Computed properties of ZnAlBO4 (I-4)

This crystal was modelled from ZnAlBS4 (I-4; itself a constructed crystal) by replacing S by O.

Method
r2SCAN: meta-GGA DFT (our DFT code), gave the structure
HSE06: hybrid DFT (VASP), relaxed for itself
PBEsol: plane-wave DFT (our DFT code), relaxed for itself
LDA+U: plane-wave DFT (VASP; U = 7.5 eV on Zn d), relaxed for itself

Computing times, on virtual CPUs of a shared Intel Xeon server
Method | k-points | One run
r2SCAN (our DFT code) | 8×8×8 | 58 s on 1 CPU
PBEsol (our DFT code) | 8×8×8 | 28 s on 1 CPU
LDA+U (VASP) | 8×8×8 | not given
r2SCAN+D4 (our DFT code) | 8×8×8 | 48 s on 1 CPU
OFR2 (VASP) | 8×8×8 | not given
B1WC (VASP) | 4×4×4 | not given
HSE06 (VASP) | 4×4×4 | not given
RPA@r2SCAN (VASP) | n/a | not given
One run is the wall time to compute the 7-atom cell from scratch, at fixed geometry with those k-points, plus any analysis of its bands, orbitals and charges, which differs between methods. Semilocal runs correct the energies, forces and stresses of B1WC (VASP) and HSE06 (VASP) for a coarse k-mesh, and a single run's time leaves them out. The RPA's time for a cell covers about twenty starts of its program, on the primitive cell and several k-meshes, which count as one run.

The HSE06 k-mesh is coarse, which can put its gap about 0.05 eV off.

Structure
Tetragonal, I-4 (No. 82), with a = 4.498 Å, c = 6.993 Å
B 2d (1/2, 0, 1/4)
Al 2b (0, 0, 1/2)
O 8g (0.330, 0.210, 0.131)
Zn 2a (0, 0, 0)

Al has 4 O at 1.77 Å; Zn has 4 O at 1.98 Å; B has 4 O at 1.47 Å.

Properties
Property | Method and value
Band gap (eV) | r2SCAN gives 4.75, HSE06 gives 5.97, PBEsol gives 4.00, LDA+U gives 4.75
Formation energy (eV/atom) | r2SCAN gives −2.577, HSE06 gives −2.519, PBEsol gives −2.412
Volume per atom (Å³) | r2SCAN gives 10.10, HSE06 gives 10.18, PBEsol gives 10.12, LDA+U gives 9.51
Mean static permittivity | r2SCAN gives 6.7, PBEsol gives 7.0
Bulk modulus (GPa) | PBEsol gives 153
Harmonic-mean electron mass (m_e) | r2SCAN gives 0.443, HSE06 gives 0.444, PBEsol gives 0.429, LDA+U gives 0.449
Harmonic-mean hole mass (m_e) | LDA+U gives 2.68
Mean electronic permittivity | r2SCAN gives 2.97, PBEsol gives 3.18
Shear modulus (GPa) | PBEsol gives 66
Debye temperature from elasticity (K) | PBEsol gives 631

In r2SCAN the gap is indirect; the valence edge is mainly O p; the conduction edge is mainly Zn s and O s. The cohesive energies that follow leave out zero-point motion and spin-orbit coupling. Auxiliary-field quantum Monte Carlo (AFQMC, in our DFT code with VASP) gives a cohesive energy of 5.78 ± 0.08 eV/atom at the r2SCAN geometry, while PBEsol gives 6.06, r2SCAN gives 5.78, Hartree-Fock gives 4.09 and the RPA on Hartree-Fock's orbitals gives 5.46.

Stability
At 0 K, r2SCAN finds no imaginary vibration at the zone centre. The RPA's numerical error is about 5 meV per atom in a crystal with a clear gap and 15 in one without, or at times three times that, so it doesn't resolve smaller differences. In RPA@r2SCAN (VASP), at the r2SCAN geometry, this crystal's formation energy from the elements is −2.652 eV/atom.